Relaxed structures: bilayer Ta2NiS6

The layers stand free in vacuum.

The bilayer (2 Ni, 12 S and 4 Ta atoms), relaxed in r2SCAN+rVV10:
18
Lattice="3.2766 0 0 -1.6383 8.8352 0 0 0 25.92" pbc="T T F"
S 1.638 7.584 8.243
S 1.638 4.602 8.689
S 0 1.856 8.758
Ta 0 6.26 9.546
Ni 0 0.048 10.004
Ta 1.638 2.676 10.443
S 1.638 7.067 11.237
S 0 4.333 11.296
S 0 1.363 11.75
S 0 8.454 14.17
S 0 5.484 14.624
S 1.638 2.75 14.683
Ta 1.638 7.141 15.477
Ni 1.638 0.934 15.916
Ta 0 3.558 16.374
S 1.638 5.215 17.231
S 0 7.961 17.162
S 1.638 2.233 17.677

One layer alone (1 Ni, 6 S and 2 Ta atoms), relaxed in r2SCAN+rVV10:
9
Lattice="3.2766 0 0 -1.6383 8.8352 0 0 0 25.92" pbc="T T F"
S 0 8.467 14.162
S 0 5.482 14.621
S 1.638 2.746 14.691
Ta 1.638 7.144 15.469
Ni 1.638 0.932 15.924
Ta 0 3.556 16.379
S 1.638 5.217 17.227
S 0 7.954 17.157
S 1.638 2.232 17.686
